Relaxed structures from a DFT study of these cases:
- bulk tetragonal (P4mm) PbTiO3; stress-free
- bulk fcc Ir; stress-free
- a shorted capacitor of tetragonal (P4mm) PbTiO3 (001) between Ir(001) electrodes; 17 cation planes thick, ending in PbO, fcc Ir strained to fit the film, abrupt single-domain model

They can include metastable forms, forms that only their symmetry keeps from distorting, and reference structures, such as a clean host or a free molecule. Many lattices were held, and may come from another functional. Learned potentials proposed many of the starting structures, and made any amorphous part.

A periodic stack of film and electrode (10 Ir, 25 O, 9 Pb and 8 Ti atoms), relaxed in r2SCAN+rVV10 with its third lattice vector free:
52
Lattice="3.8785 0 0 0 3.8785 0 0 0 46.5142" pbc="T T T"
O 1.939 0 1.543
O 0 1.939 1.543
Ti 1.939 1.939 1.888
O 1.939 1.939 3.648
Pb 0 0 4.149
O 1.939 0 5.735
O 0 1.939 5.735
Ti 1.939 1.939 6.092
O 1.939 1.939 7.854
Pb 0 0 8.356
O 1.939 0 9.943
O 0 1.939 9.943
Ti 1.939 1.939 10.299
O 1.939 1.939 12.061
Pb 0 0 12.56
O 1.939 0 14.144
O 0 1.939 14.144
Ti 1.939 1.939 14.499
O 1.939 1.939 16.26
Pb 0 0 16.759
O 1.939 0 18.342
O 0 1.939 18.342
Ti 1.939 1.939 18.697
O 1.939 1.939 20.458
Pb 0 0 20.96
O 1.939 0 22.545
O 0 1.939 22.545
Ti 1.939 1.939 22.901
O 1.939 1.939 24.663
Pb 0 0 25.166
O 1.939 0 26.753
O 0 1.939 26.753
Ti 1.939 1.939 27.11
O 1.939 1.939 28.872
Pb 0 0 29.379
O 1.939 0 30.963
O 0 1.939 30.963
Ti 1.939 1.939 31.322
O 1.939 1.939 33.1
Pb 0 0 33.631
Ir 1.939 1.939 36.322
Ir 0 0 36.355
Ir 1.939 0 38.145
Ir 0 1.939 38.145
Ir 0 0 40.087
Ir 1.939 1.939 40.089
Ir 1.939 0 42.006
Ir 0 1.939 42.006
Ir 0 0 43.762
Ir 1.939 1.939 43.962
O 1.939 1.939 45.92
Pb 0 0 46.494
